Relaxed structures from a DFT study of SiHCl3 adsorbed on Si-terminated tetragonal MoSi2(112) precovered with 16.9 F per nm²

They can include metastable forms and reference structures, such as a clean host or a free molecule. Learned potentials proposed many of the starting structures, and made any amorphous part.

A slab (F21Mo24Si60), relaxed in rev-vdW-DF2 with the first 48 atoms held:
105
Lattice="12.8556 0 0 -3.222 9.6417 0 0 0 25" pbc="T T F"
Si 3.178 3.18 6
Si 9.606 3.18 6
Si -0.039 6.394 6
Si 6.389 6.394 6
Si 3.172 9.608 6
Si 9.6 9.608 6
Si 5.609 2.397 6.673
Si 12.036 2.397 6.673
Si 2.392 5.611 6.673
Si 8.82 5.611 6.673
Si -0.825 8.825 6.673
Si 5.603 8.825 6.673
Mo 1.581 1.583 7.321
Mo 8.009 1.583 7.321
Mo 4.793 4.797 7.321
Mo 11.22 4.797 7.321
Mo 1.576 8.011 7.321
Mo 8.004 8.011 7.321
Si 3.982 0.769 7.968
Si 10.41 0.769 7.968
Si 0.765 3.983 7.968
Si 7.193 3.983 7.968
Si 3.977 7.197 7.968
Si 10.404 7.197 7.968
Si 3.196 3.199 8.641
Si 9.624 3.199 8.641
Si -0.02 6.413 8.641
Si 6.407 6.413 8.641
Si 3.191 9.627 8.641
Si 9.619 9.627 8.641
Mo 5.597 2.385 9.289
Mo 12.024 2.385 9.289
Mo 2.38 5.599 9.289
Mo 8.808 5.599 9.289
Mo -0.836 8.813 9.289
Mo 5.591 8.813 9.289
Si 1.57 1.571 9.937
Si 7.997 1.571 9.937
Si 4.781 4.785 9.937
Si 11.209 4.785 9.937
Si 1.564 7.999 9.937
Si 7.992 7.999 9.937
Si 4 0.787 10.609
Si 10.428 0.787 10.609
Si 0.784 4.001 10.609
Si 7.212 4.001 10.609
Si 3.995 7.215 10.609
Si 10.423 7.215 10.609
Mo 3.166 3.173 11.241
Mo 9.592 3.182 11.23
Mo -0.035 6.388 11.232
Mo 6.39 6.398 11.242
Mo 3.169 9.607 11.226
Mo 9.611 9.614 11.273
Si -0.821 8.755 11.913
Si 5.541 8.795 11.941
Si 5.542 2.355 12.02
Si 11.951 2.397 11.994
Si 8.799 5.542 12.024
Si 2.348 5.536 12.052
Si 1.568 1.591 12.448
Si 7.973 1.618 12.43
Si 1.624 8.006 12.431
Si 7.99 7.97 12.43
Si -1.606 4.816 12.471
Si 4.812 4.822 12.469
Mo 3.971 0.741 13.231
Mo 10.378 0.777 13.204
Mo 7.214 4.034 13.242
Mo -2.384 7.243 13.173
Mo 4.022 7.257 13.193
Mo 0.777 3.971 13.267
Si 9.35 9.322 13.794
Si -0.497 5.935 14.331
Si 5.962 6.022 14.289
Si 9.01 2.497 14.383
Si 2.675 9.012 14.391
Si 2.55 2.375 14.45
Si -0.638 8.696 14.552
Si 5.777 8.733 14.575
F 0.551 7.232 14.949
F 6.044 3.188 15.014
F 3.057 6.299 15.02
F 9.436 6.465 15.04
F 7.011 7.386 15.001
Si 5.21 1.756 15.069
F -0.386 2.959 15.077
F 10.025 4.071 15.139
Si 2.147 4.921 15.101
Si 8.592 5.032 15.053
F 6.736 0.877 15.152
Si 11.52 1.601 15.201
F 3.547 3.933 15.291
F 0.028 0.505 15.481
F -0.972 5.568 15.831
F 5.489 5.636 15.787
F 2.036 2.057 15.946
F 8.568 2.262 15.921
F 2.363 8.567 15.916
F -0.971 8.85 16.114
F 5.438 8.97 16.128
F 4.82 1.738 16.605
F 1.656 4.981 16.607
F 8.134 5.023 16.571
F 11.063 1.675 16.715

A slab (F21Mo24Si60), relaxed in rev-vdW-DF2 with the first 48 atoms held:
105
Lattice="12.8556 0 0 -3.222 9.6417 0 0 0 25" pbc="T T F"
Si 3.178 3.18 6
Si 9.606 3.18 6
Si -0.039 6.394 6
Si 6.389 6.394 6
Si 3.172 9.608 6
Si 9.6 9.608 6
Si 5.609 2.397 6.673
Si 12.036 2.397 6.673
Si 2.392 5.611 6.673
Si 8.82 5.611 6.673
Si -0.825 8.825 6.673
Si 5.603 8.825 6.673
Mo 1.581 1.583 7.321
Mo 8.009 1.583 7.321
Mo 4.793 4.797 7.321
Mo 11.22 4.797 7.321
Mo 1.576 8.011 7.321
Mo 8.004 8.011 7.321
Si 3.982 0.769 7.968
Si 10.41 0.769 7.968
Si 0.765 3.983 7.968
Si 7.193 3.983 7.968
Si 3.977 7.197 7.968
Si 10.404 7.197 7.968
Si 3.196 3.199 8.641
Si 9.624 3.199 8.641
Si -0.02 6.413 8.641
Si 6.407 6.413 8.641
Si 3.191 9.627 8.641
Si 9.619 9.627 8.641
Mo 5.597 2.385 9.289
Mo 12.024 2.385 9.289
Mo 2.38 5.599 9.289
Mo 8.808 5.599 9.289
Mo -0.836 8.813 9.289
Mo 5.591 8.813 9.289
Si 1.57 1.571 9.937
Si 7.997 1.571 9.937
Si 4.781 4.785 9.937
Si 11.209 4.785 9.937
Si 1.564 7.999 9.937
Si 7.992 7.999 9.937
Si 4 0.787 10.609
Si 10.428 0.787 10.609
Si 0.784 4.001 10.609
Si 7.212 4.001 10.609
Si 3.995 7.215 10.609
Si 10.423 7.215 10.609
Mo 3.182 3.165 11.235
Mo 9.596 3.172 11.191
Mo 6.381 6.401 11.242
Mo 3.166 9.606 11.244
Mo 9.599 9.612 11.225
Mo -0.031 6.399 11.29
Si -0.886 8.816 11.875
Si 12.024 2.336 11.968
Si 5.582 2.353 12.033
Si 2.378 5.506 12.011
Si 8.773 5.62 11.975
Si 5.541 8.79 12.012
Si 1.578 1.604 12.441
Si 4.808 4.798 12.446
Si 1.58 7.993 12.425
Si 8.034 1.636 12.497
Si 8.003 8.038 12.455
Si 11.142 4.727 12.639
Mo 3.977 0.75 13.247
Mo 10.442 0.805 13.179
Mo 0.799 3.96 13.223
Mo 7.257 4.073 13.228
Mo 3.962 7.247 13.235
Mo -2.4 7.286 13.176
Si 9.6 3.15 13.697
Si -0.231 6.185 13.838
Si 5.913 5.892 14.268
Si 9.108 9.066 14.322
Si 2.471 8.932 14.412
Si 2.614 2.417 14.463
Si -0.856 8.88 14.486
F 9.256 0.127 15.02
F 6.194 3.141 15.033
Si 5.258 8.309 15.04
Si 5.322 1.727 15.099
Si 11.621 1.891 15.063
F -0.419 3.329 15.133
F 3.574 3.945 15.138
Si 2.104 4.917 15.091
F 9.693 6.172 15.075
F 2.993 6.301 15.07
F 6.761 7.414 15.078
F 0.246 0.991 15.227
F 6.782 0.848 15.3
F 0.33 6.712 15.315
Si 8.57 4.967 15.355
F 5.376 5.519 15.753
F 8.778 8.585 15.832
F 2.11 8.53 15.933
F 2.2 2.148 16
F -1.016 8.909 16.079
F 9.461 3.882 16.183
F 11.065 1.743 16.538
F 4.842 1.793 16.61
F 1.678 4.824 16.612
F 7.796 5.59 16.602
F 4.858 8.234 16.571

A slab (F21Mo24Si60), relaxed in rev-vdW-DF2 with the first 48 atoms held:
105
Lattice="12.8556 0 0 -3.222 9.6417 0 0 0 25" pbc="T T F"
Si 3.178 3.18 6
Si 9.606 3.18 6
Si -0.039 6.394 6
Si 6.389 6.394 6
Si 3.172 9.608 6
Si 9.6 9.608 6
Si 5.609 2.397 6.673
Si 12.036 2.397 6.673
Si 2.392 5.611 6.673
Si 8.82 5.611 6.673
Si -0.825 8.825 6.673
Si 5.603 8.825 6.673
Mo 1.581 1.583 7.321
Mo 8.009 1.583 7.321
Mo 4.793 4.797 7.321
Mo 11.22 4.797 7.321
Mo 1.576 8.011 7.321
Mo 8.004 8.011 7.321
Si 3.982 0.769 7.968
Si 10.41 0.769 7.968
Si 0.765 3.983 7.968
Si 7.193 3.983 7.968
Si 3.977 7.197 7.968
Si 10.404 7.197 7.968
Si 3.196 3.199 8.641
Si 9.624 3.199 8.641
Si -0.02 6.413 8.641
Si 6.407 6.413 8.641
Si 3.191 9.627 8.641
Si 9.619 9.627 8.641
Mo 5.597 2.385 9.289
Mo 12.024 2.385 9.289
Mo 2.38 5.599 9.289
Mo 8.808 5.599 9.289
Mo -0.836 8.813 9.289
Mo 5.591 8.813 9.289
Si 1.57 1.571 9.937
Si 7.997 1.571 9.937
Si 4.781 4.785 9.937
Si 11.209 4.785 9.937
Si 1.564 7.999 9.937
Si 7.992 7.999 9.937
Si 4 0.787 10.609
Si 10.428 0.787 10.609
Si 0.784 4.001 10.609
Si 7.212 4.001 10.609
Si 3.995 7.215 10.609
Si 10.423 7.215 10.609
Mo 3.167 3.178 11.242
Mo 9.605 3.171 11.23
Mo -0.035 6.396 11.237
Mo 3.168 9.61 11.219
Mo 9.592 9.6 11.231
Mo 6.399 6.406 11.287
Si -0.882 8.775 11.935
Si 5.544 8.824 11.883
Si 5.545 2.341 12.014
Si 11.974 2.349 12.021
Si 8.834 5.524 12.023
Si 2.352 5.56 12.037
Si 1.551 1.593 12.423
Si 7.989 1.613 12.429
Si 1.598 8.031 12.429
Si -1.589 4.81 12.467
Si 4.784 4.787 12.475
Si 8.023 8.005 12.454
Mo 10.383 0.746 13.236
Mo 3.952 0.76 13.229
Mo 7.228 3.986 13.21
Mo -2.416 7.25 13.199
Mo 4.019 7.3 13.173
Mo 0.817 4.005 13.261
Si 6.168 6.176 13.846
Si -0.47 5.972 14.31
Si 2.529 2.393 14.415
Si 9.018 2.439 14.434
Si 2.625 9.049 14.381
Si 9.031 8.968 14.412
Si 5.592 8.86 14.503
Si -0.698 8.714 14.57
F -0.355 3.141 15.026
F 6.024 3.246 15.01
F 3.119 6.394 15.024
F 0.539 7.266 14.966
Si 11.635 1.728 15.1
Si 5.178 1.814 15.068
F 10.006 3.969 15.139
Si 2.257 4.969 15.096
Si 8.558 4.961 15.069
F 9.486 6.322 15.053
F 0.266 0.805 15.247
F 6.698 0.927 15.152
F 3.69 4.125 15.329
F 6.782 6.777 15.278
F -0.974 5.567 15.79
F 8.619 8.501 15.903
F 2.352 8.609 15.913
F 2.148 2.218 15.974
F 8.585 2.179 15.968
F -0.978 8.91 16.138
F 5.417 8.916 16.094
F 4.809 1.789 16.608
F 11.221 1.751 16.629
F 8.106 4.882 16.584
F 1.683 5.058 16.573

A slab (F21Mo24Si60), relaxed in rev-vdW-DF2 with the first 48 atoms held:
105
Lattice="12.8556 0 0 -3.222 9.6417 0 0 0 25" pbc="T T F"
Si 3.178 3.18 6
Si 9.606 3.18 6
Si -0.039 6.394 6
Si 6.389 6.394 6
Si 3.172 9.608 6
Si 9.6 9.608 6
Si 5.609 2.397 6.673
Si 12.036 2.397 6.673
Si 2.392 5.611 6.673
Si 8.82 5.611 6.673
Si -0.825 8.825 6.673
Si 5.603 8.825 6.673
Mo 1.581 1.583 7.321
Mo 8.009 1.583 7.321
Mo 4.793 4.797 7.321
Mo 11.22 4.797 7.321
Mo 1.576 8.011 7.321
Mo 8.004 8.011 7.321
Si 3.982 0.769 7.968
Si 10.41 0.769 7.968
Si 0.765 3.983 7.968
Si 7.193 3.983 7.968
Si 3.977 7.197 7.968
Si 10.404 7.197 7.968
Si 3.196 3.199 8.641
Si 9.624 3.199 8.641
Si -0.02 6.413 8.641
Si 6.407 6.413 8.641
Si 3.191 9.627 8.641
Si 9.619 9.627 8.641
Mo 5.597 2.385 9.289
Mo 12.024 2.385 9.289
Mo 2.38 5.599 9.289
Mo 8.808 5.599 9.289
Mo -0.836 8.813 9.289
Mo 5.591 8.813 9.289
Si 1.57 1.571 9.937
Si 7.997 1.571 9.937
Si 4.781 4.785 9.937
Si 11.209 4.785 9.937
Si 1.564 7.999 9.937
Si 7.992 7.999 9.937
Si 4 0.787 10.609
Si 10.428 0.787 10.609
Si 0.784 4.001 10.609
Si 7.212 4.001 10.609
Si 3.995 7.215 10.609
Si 10.423 7.215 10.609
Mo 3.169 3.172 11.248
Mo 9.61 3.16 11.19
Mo 3.164 9.609 11.237
Mo 9.605 9.607 11.222
Mo -0.048 6.387 11.26
Mo 6.395 6.409 11.276
Si -0.864 8.772 11.886
Si 12.027 2.336 11.958
Si 5.575 2.354 12.022
Si 2.334 5.548 12.028
Si 8.796 5.594 11.958
Si 5.524 8.826 12.016
Si 1.566 1.576 12.419
Si 1.598 8.005 12.443
Si 8.023 8.048 12.45
Si 8.056 1.615 12.492
Si 4.779 4.78 12.471
Si 11.161 4.726 12.58
Mo 3.96 0.777 13.246
Mo 10.473 0.79 13.191
Mo 7.264 4.013 13.182
Mo 3.976 7.245 13.21
Mo -2.407 7.27 13.208
Mo 0.806 3.981 13.255
Si 9.627 3.153 13.702
Si 6.194 6.174 13.807
Si -0.584 5.947 14.296
Si 2.516 2.505 14.374
Si 9.126 9.04 14.362
Si -0.827 8.848 14.474
Si 2.441 9.063 14.455
F 6.535 2.791 14.981
F 6.897 7.114 14.981
Si 11.662 1.84 15.078
Si 4.995 2.148 15.087
F -0.309 3.226 15.119
Si 1.861 5.266 15.085
F 3.303 6.07 15.071
F 9.377 6.184 15.104
Si 4.991 8.577 15.05
F 6.311 9.577 15.067
F 7.224 0.382 15.176
F 0.929 6.744 15.206
F 0.295 0.918 15.285
F 4.308 3.667 15.262
Si 8.404 4.867 15.35
F -1.089 5.546 15.781
F 8.733 8.571 15.856
F 2.248 2.283 15.954
F 2.18 8.635 15.991
F -0.883 8.78 16.078
F 9.395 3.881 16.183
F 7.396 5.209 16.541
F 5.029 1.65 16.595
F 11.097 1.752 16.553
F 1.779 4.843 16.609
F 4.946 8.073 16.552

A slab (Cl3F21HMo24Si61), relaxed in rev-vdW-DF2 with the first 48 atoms held:
110
Lattice="12.8556 0 0 -3.222 9.6417 0 0 0 27.5" pbc="T T F"
Si 3.178 3.18 6
Si 9.606 3.18 6
Si -0.039 6.394 6
Si 6.389 6.394 6
Si 3.172 9.608 6
Si 9.6 9.608 6
Si 5.609 2.397 6.673
Si 12.036 2.397 6.673
Si 2.392 5.611 6.673
Si 8.82 5.611 6.673
Si -0.825 8.825 6.673
Si 5.603 8.825 6.673
Mo 1.581 1.583 7.321
Mo 8.009 1.583 7.321
Mo 4.793 4.797 7.321
Mo 11.22 4.797 7.321
Mo 1.576 8.011 7.321
Mo 8.004 8.011 7.321
Si 3.982 0.769 7.968
Si 10.41 0.769 7.968
Si 0.765 3.983 7.968
Si 7.193 3.983 7.968
Si 3.977 7.197 7.968
Si 10.404 7.197 7.968
Si 3.196 3.199 8.641
Si 9.624 3.199 8.641
Si -0.02 6.413 8.641
Si 6.407 6.413 8.641
Si 3.191 9.627 8.641
Si 9.619 9.627 8.641
Mo 5.597 2.385 9.289
Mo 12.024 2.385 9.289
Mo 2.38 5.599 9.289
Mo 8.808 5.599 9.289
Mo -0.836 8.813 9.289
Mo 5.591 8.813 9.289
Si 1.57 1.571 9.937
Si 7.997 1.571 9.937
Si 4.781 4.785 9.937
Si 11.209 4.785 9.937
Si 1.564 7.999 9.937
Si 7.992 7.999 9.937
Si 4 0.787 10.609
Si 10.428 0.787 10.609
Si 0.784 4.001 10.609
Si 7.212 4.001 10.609
Si 3.995 7.215 10.609
Si 10.423 7.215 10.609
Mo 3.166 3.173 11.241
Mo 9.593 3.182 11.23
Mo -0.035 6.388 11.231
Mo 6.389 6.398 11.241
Mo 3.169 9.607 11.226
Mo 9.611 9.614 11.275
Si -0.822 8.755 11.911
Si 5.541 8.794 11.941
Si 5.543 2.355 12.018
Si 11.952 2.398 11.995
Si 8.798 5.541 12.025
Si 2.349 5.537 12.05
Si 1.568 1.591 12.447
Si 7.974 1.616 12.429
Si 1.625 8.006 12.43
Si 7.991 7.969 12.43
Si -1.606 4.817 12.47
Si 4.812 4.822 12.47
Mo 3.972 0.741 13.23
Mo 10.379 0.777 13.204
Mo 7.214 4.032 13.241
Mo -2.384 7.242 13.173
Mo 4.022 7.257 13.193
Mo 0.778 3.975 13.267
Si 9.348 9.32 13.799
Si -0.499 5.936 14.332
Si 5.964 6.021 14.288
Si 2.556 2.383 14.443
Si 9.01 2.493 14.385
Si 2.675 9.013 14.392
Si -0.64 8.695 14.545
Si 5.776 8.734 14.574
F 0.551 7.232 14.95
F 6.044 3.187 15.014
F 3.057 6.305 15.022
F 9.438 6.455 15.037
F 7.013 7.381 14.988
Si 5.209 1.754 15.071
F -0.384 2.981 15.067
F 10.028 4.065 15.136
Si 2.151 4.925 15.099
Si 8.593 5.025 15.052
F 6.736 0.876 15.155
Si 11.53 1.615 15.192
F 3.556 3.944 15.281
F 0.067 0.546 15.442
F -0.974 5.576 15.836
F 5.493 5.639 15.788
F 2.051 2.075 15.944
F 8.573 2.254 15.923
F 2.36 8.569 15.918
F -0.967 8.851 16.111
F 5.44 8.961 16.129
F 4.819 1.737 16.607
F 1.661 4.981 16.606
F 8.136 5 16.569
F 11.084 1.693 16.707
Cl 8.502 8.136 17.806
H -1.595 7.634 18.54
Cl 1.013 0.811 18.892
Si -2.713 8.477 19.001
Cl 9.655 7.995 20.923

A slab (Cl3F21HMo24Si61), relaxed in rev-vdW-DF2 with the first 48 atoms held:
110
Lattice="12.8556 0 0 -3.222 9.6417 0 0 0 27.5" pbc="T T F"
Si 3.178 3.18 6
Si 9.606 3.18 6
Si -0.039 6.394 6
Si 6.389 6.394 6
Si 3.172 9.608 6
Si 9.6 9.608 6
Si 5.609 2.397 6.673
Si 12.036 2.397 6.673
Si 2.392 5.611 6.673
Si 8.82 5.611 6.673
Si -0.825 8.825 6.673
Si 5.603 8.825 6.673
Mo 1.581 1.583 7.321
Mo 8.009 1.583 7.321
Mo 4.793 4.797 7.321
Mo 11.22 4.797 7.321
Mo 1.576 8.011 7.321
Mo 8.004 8.011 7.321
Si 3.982 0.769 7.968
Si 10.41 0.769 7.968
Si 0.765 3.983 7.968
Si 7.193 3.983 7.968
Si 3.977 7.197 7.968
Si 10.404 7.197 7.968
Si 3.196 3.199 8.641
Si 9.624 3.199 8.641
Si -0.02 6.413 8.641
Si 6.407 6.413 8.641
Si 3.191 9.627 8.641
Si 9.619 9.627 8.641
Mo 5.597 2.385 9.289
Mo 12.024 2.385 9.289
Mo 2.38 5.599 9.289
Mo 8.808 5.599 9.289
Mo -0.836 8.813 9.289
Mo 5.591 8.813 9.289
Si 1.57 1.571 9.937
Si 7.997 1.571 9.937
Si 4.781 4.785 9.937
Si 11.209 4.785 9.937
Si 1.564 7.999 9.937
Si 7.992 7.999 9.937
Si 4 0.787 10.609
Si 10.428 0.787 10.609
Si 0.784 4.001 10.609
Si 7.212 4.001 10.609
Si 3.995 7.215 10.609
Si 10.423 7.215 10.609
Mo 3.166 3.173 11.24
Mo 9.593 3.182 11.229
Mo -0.035 6.388 11.233
Mo 6.389 6.398 11.241
Mo 3.17 9.607 11.226
Mo 9.611 9.614 11.274
Si -0.822 8.756 11.911
Si 5.541 8.794 11.942
Si 5.543 2.355 12.018
Si 11.951 2.396 11.996
Si 8.798 5.542 12.024
Si 2.349 5.536 12.052
Si 1.568 1.59 12.448
Si 7.974 1.617 12.43
Si 1.625 8.007 12.43
Si 7.991 7.97 12.432
Si -1.608 4.814 12.47
Si 4.812 4.822 12.47
Mo 3.973 0.742 13.228
Mo 10.379 0.776 13.205
Mo 7.213 4.032 13.239
Mo -2.384 7.243 13.172
Mo 4.022 7.257 13.193
Mo 0.778 3.971 13.267
Si 9.352 9.321 13.799
Si -0.492 5.939 14.316
Si 5.964 6.022 14.29
Si 9.011 2.497 14.387
Si 2.675 9.012 14.393
Si 2.55 2.374 14.451
Si -0.637 8.7 14.545
Si 5.779 8.732 14.577
F 0.556 7.23 14.944
F 6.043 3.188 15.012
F 3.057 6.3 15.021
F 9.437 6.455 15.035
F 7.013 7.384 15.003
Si 5.209 1.756 15.068
F -0.389 2.962 15.08
F 10.023 4.065 15.142
Si 2.147 4.922 15.103
Si 8.589 5.027 15.05
F 6.735 0.876 15.154
Si 11.522 1.6 15.204
F 3.545 3.936 15.299
F 0.041 0.51 15.472
F -0.972 5.573 15.817
F 5.485 5.637 15.786
F 2.036 2.059 15.947
F 8.57 2.255 15.923
F 2.36 8.567 15.919
F -0.942 8.866 16.111
F 5.44 8.969 16.13
F 4.818 1.738 16.605
F 1.649 4.99 16.608
F 8.108 5.007 16.558
F 11.071 1.662 16.72
Cl 9.463 7.725 18.118
H -0.571 7.054 18.217
Cl 10.701 4.686 18.765
Si -1.81 6.695 18.93
Cl -1.647 7.197 20.902

A slab (Cl3F21HMo24Si61), relaxed in rev-vdW-DF2 with the first 48 atoms held:
110
Lattice="12.8556 0 0 -3.222 9.6417 0 0 0 27.5" pbc="T T F"
Si 3.178 3.18 6
Si 9.606 3.18 6
Si -0.039 6.394 6
Si 6.389 6.394 6
Si 3.172 9.608 6
Si 9.6 9.608 6
Si 5.609 2.397 6.673
Si 12.036 2.397 6.673
Si 2.392 5.611 6.673
Si 8.82 5.611 6.673
Si -0.825 8.825 6.673
Si 5.603 8.825 6.673
Mo 1.581 1.583 7.321
Mo 8.009 1.583 7.321
Mo 4.793 4.797 7.321
Mo 11.22 4.797 7.321
Mo 1.576 8.011 7.321
Mo 8.004 8.011 7.321
Si 3.982 0.769 7.968
Si 10.41 0.769 7.968
Si 0.765 3.983 7.968
Si 7.193 3.983 7.968
Si 3.977 7.197 7.968
Si 10.404 7.197 7.968
Si 3.196 3.199 8.641
Si 9.624 3.199 8.641
Si -0.02 6.413 8.641
Si 6.407 6.413 8.641
Si 3.191 9.627 8.641
Si 9.619 9.627 8.641
Mo 5.597 2.385 9.289
Mo 12.024 2.385 9.289
Mo 2.38 5.599 9.289
Mo 8.808 5.599 9.289
Mo -0.836 8.813 9.289
Mo 5.591 8.813 9.289
Si 1.57 1.571 9.937
Si 7.997 1.571 9.937
Si 4.781 4.785 9.937
Si 11.209 4.785 9.937
Si 1.564 7.999 9.937
Si 7.992 7.999 9.937
Si 4 0.787 10.609
Si 10.428 0.787 10.609
Si 0.784 4.001 10.609
Si 7.212 4.001 10.609
Si 3.995 7.215 10.609
Si 10.423 7.215 10.609
Mo 3.166 3.172 11.24
Mo 9.593 3.182 11.23
Mo -0.035 6.389 11.232
Mo 6.389 6.398 11.241
Mo 3.169 9.607 11.226
Mo 9.61 9.614 11.275
Si -0.823 8.755 11.912
Si 5.541 8.794 11.94
Si 5.543 2.355 12.019
Si 11.952 2.397 11.995
Si 2.349 5.537 12.05
Si 8.798 5.542 12.026
Si 1.568 1.59 12.447
Si 7.974 1.617 12.43
Si 1.624 8.006 12.43
Si 7.991 7.969 12.431
Si -1.606 4.815 12.47
Si 4.812 4.822 12.47
Mo 3.972 0.741 13.229
Mo 10.379 0.777 13.205
Mo 7.214 4.033 13.242
Mo -2.384 7.242 13.174
Mo 4.021 7.257 13.192
Mo 0.78 3.972 13.265
Si 9.347 9.319 13.801
Si -0.494 5.936 14.325
Si 5.963 6.022 14.287
Si 2.553 2.378 14.446
Si 9.01 2.495 14.386
Si 2.673 9.012 14.392
Si -0.639 8.696 14.546
Si 5.772 8.735 14.57
F 6.043 3.187 15.014
F 3.057 6.304 15.022
F 9.44 6.458 15.044
F 0.549 7.231 14.953
F 7.012 7.381 14.983
Si 5.208 1.755 15.07
F -0.379 2.973 15.064
F 10.026 4.063 15.138
Si 2.151 4.923 15.099
Si 8.593 5.028 15.056
F 6.734 0.877 15.155
Si 11.528 1.612 15.196
F 3.554 3.942 15.287
F 0.048 0.531 15.463
F -0.967 5.555 15.823
F 5.493 5.641 15.789
F 2.045 2.07 15.946
F 8.57 2.254 15.923
F 2.36 8.568 15.918
F -0.967 8.861 16.108
F 5.434 8.959 16.126
F 4.818 1.738 16.607
F 1.66 4.981 16.607
F 8.137 5.003 16.574
F 11.078 1.709 16.71
Cl 8.199 8.179 17.872
Cl -1.703 6.909 18.747
Cl 1.004 0.577 18.894
Si 9.794 8.376 19.15
H 9.306 8.241 20.535

A slab (Cl3F21HMo24Si61), relaxed in rev-vdW-DF2 with the first 48 atoms held:
110
Lattice="12.8556 0 0 -3.222 9.6417 0 0 0 27.5" pbc="T T F"
Si 3.178 3.18 6
Si 9.606 3.18 6
Si -0.039 6.394 6
Si 6.389 6.394 6
Si 3.172 9.608 6
Si 9.6 9.608 6
Si 5.609 2.397 6.673
Si 12.036 2.397 6.673
Si 2.392 5.611 6.673
Si 8.82 5.611 6.673
Si -0.825 8.825 6.673
Si 5.603 8.825 6.673
Mo 1.581 1.583 7.321
Mo 8.009 1.583 7.321
Mo 4.793 4.797 7.321
Mo 11.22 4.797 7.321
Mo 1.576 8.011 7.321
Mo 8.004 8.011 7.321
Si 3.982 0.769 7.968
Si 10.41 0.769 7.968
Si 0.765 3.983 7.968
Si 7.193 3.983 7.968
Si 3.977 7.197 7.968
Si 10.404 7.197 7.968
Si 3.196 3.199 8.641
Si 9.624 3.199 8.641
Si -0.02 6.413 8.641
Si 6.407 6.413 8.641
Si 3.191 9.627 8.641
Si 9.619 9.627 8.641
Mo 5.597 2.385 9.289
Mo 12.024 2.385 9.289
Mo 2.38 5.599 9.289
Mo 8.808 5.599 9.289
Mo -0.836 8.813 9.289
Mo 5.591 8.813 9.289
Si 1.57 1.571 9.937
Si 7.997 1.571 9.937
Si 4.781 4.785 9.937
Si 11.209 4.785 9.937
Si 1.564 7.999 9.937
Si 7.992 7.999 9.937
Si 4 0.787 10.609
Si 10.428 0.787 10.609
Si 0.784 4.001 10.609
Si 7.212 4.001 10.609
Si 3.995 7.215 10.609
Si 10.423 7.215 10.609
Mo 3.164 3.172 11.232
Mo 9.593 3.184 11.215
Mo -0.037 6.393 11.222
Mo 6.396 6.407 11.233
Mo 3.178 9.604 11.22
Mo 9.602 9.605 11.2
Si -0.802 8.755 11.895
Si 5.545 2.356 12.034
Si 11.955 2.398 11.986
Si 8.792 5.569 12.017
Si 5.561 8.804 11.966
Si 2.337 5.537 12.067
Si 7.997 1.623 12.437
Si 1.552 1.576 12.547
Si -1.61 4.818 12.462
Si 4.819 4.83 12.465
Si 1.616 8.02 12.451
Si 8.051 8.044 12.493
Mo -2.386 7.239 13.141
Mo 3.983 0.741 13.209
Mo 10.412 0.78 13.22
Mo 7.218 4.043 13.226
Mo 4.033 7.254 13.192
Mo 0.744 3.971 13.261
Si 9.566 9.576 13.699
Si 5.968 6.012 14.305
Si 9.063 2.51 14.391
Si -0.606 5.957 14.354
Si 2.642 8.988 14.417
Si 2.643 2.568 14.493
Si -0.966 9.059 14.484
Si 5.802 8.729 14.582
F 6.126 3.153 14.996
Si 8.581 5.048 15.036
F 3.18 6.218 15.027
F 9.413 6.492 15.001
F 7.019 7.379 15.006
F 6.729 0.821 15.13
Si 5.22 1.764 15.064
F -0.343 2.859 15.065
F 3.675 3.752 15.109
F 10.017 4.065 15.091
Si 1.836 5.26 15.076
F 0.835 6.796 15.094
Si 11.555 1.524 15.417
F 5.521 5.6 15.798
F 2.032 2.052 15.895
F 8.478 2.293 15.877
F -1.071 5.569 15.857
F 2.334 8.526 15.935
F 12.562 0.469 16.146
F -0.97 8.824 16.07
F 5.43 8.969 16.125
F 4.863 1.729 16.606
F 1.726 4.938 16.621
F 8.175 5.035 16.566
F 10.828 2.065 16.725
H 10.292 7.183 17.52
Cl 7.664 8.09 18.307
Si 9.626 7.682 18.738
Cl -2.305 9.386 19.373
Cl 9.717 6.251 20.19
